Computed properties of RuCrSb2 (Pmc21)

RuCrSb2 was built from RuCrP2 (Pmc21; itself a constructed crystal) by replacing P by Sb.

Method
We optimised the atoms and lattice with plane-wave PBEsol in VASP, keeping the symmetry. We then ran the hybrid HSE06 (VASP) on the result. For comparison we relaxed it with the machine-learned potential SevenNet-0 and r2SCAN (VASP).

Computing times, on virtual CPUs of a shared Intel Xeon server
Method | k-points | One run
PBEsol (VASP) | 12×6×7 | not given
r2SCAN (VASP) | 12×6×7 | not given
v2-sregTM (VASP) | 12×6×7 | not given
HSE06 (VASP) | 10×6×6 | not given
SevenNet-0 | n/a | under 1 s on 1 CPU
PBEsol+DMFT (w2dynamics) | 10×6×6 | 12 min on 8 CPUs
One run is the wall time to compute the 8-atom cell from scratch, at fixed geometry with those k-points, plus any analysis of its bands, orbitals and charges, which differs between methods. HSE06 (VASP) takes its exact exchange from every second k-point along each axis. DMFT's k-points and times are for primitive cells, which can have fewer atoms, and one run covers its bands and all the iterations of its loop.

HSE06 tends to make a metal's bands too wide and its moments too large, so a GGA is often nearer to measurement. The density of states is a broadened average over interpolated bands, and can be 20% or more from the value at the Fermi level itself. Bulk RuCrSb2 was computed with parallel spins. At its relaxed geometry under PBEsol, one antiparallel start ends about 230 meV per magnetic atom higher, and no other order was tried.

Structure
The crystal is orthorhombic (Pmc21). Its primitive cell in POSCAR format:
RuCrSb2
1.0
3.8687 0 0
0 6.4469 0
0 0 5.8983
Sb Cr Ru
4 2 2
Direct
0 0.3437 0.6921
0 0.6563 0.1921
0.5 0.1646 0.2987
0.5 0.8354 0.7987
0 0.0567 0.0013
0 0.9433 0.5013
0.5 0.4491 0.9843
0.5 0.5509 0.4843

Properties
Property | Method and value
Formation energy (eV/atom) | PBEsol gives 0.001, SevenNet-0 gives −0.054, r2SCAN gives −0.122
Spin moment per atom (μB) | PBEsol gives 0.72, HSE06 gives 0.81, r2SCAN gives 0.80
Volume per atom (Å³) | PBEsol gives 18.39, SevenNet-0 gives 18.76, r2SCAN gives 19.43
Bulk modulus (GPa) | SevenNet-0 gives 83
Density of states at E_F (states/eV per atom) | PBEsol gives 0.52, HSE06 gives 0.18, r2SCAN gives 0.29

It has no band gap in PBEsol, and the states at the Fermi level are mainly Ru d and Cr d. It has none in HSE06 either. Dynamical mean-field theory (PBEsol+DMFT in w2dynamics; U = 4.5 eV and J = 0.7 eV on Cr d; U = 4.7 eV and J = 0.62 eV on Ru d; a static U of 2 eV on Sb p) describes the paramagnet at 600 K. Such results depend on U and J, and some true Mott insulators stay metals. The paramagnet is a bad metal, in which d electrons of Cr scatter too strongly to form quasiparticles, so it has no mass enhancement. It has unscreened d moments of up to 3.0 μB.

Stability
At 0 K, SevenNet-0 finds no imaginary vibration in a supercell of 64 atoms.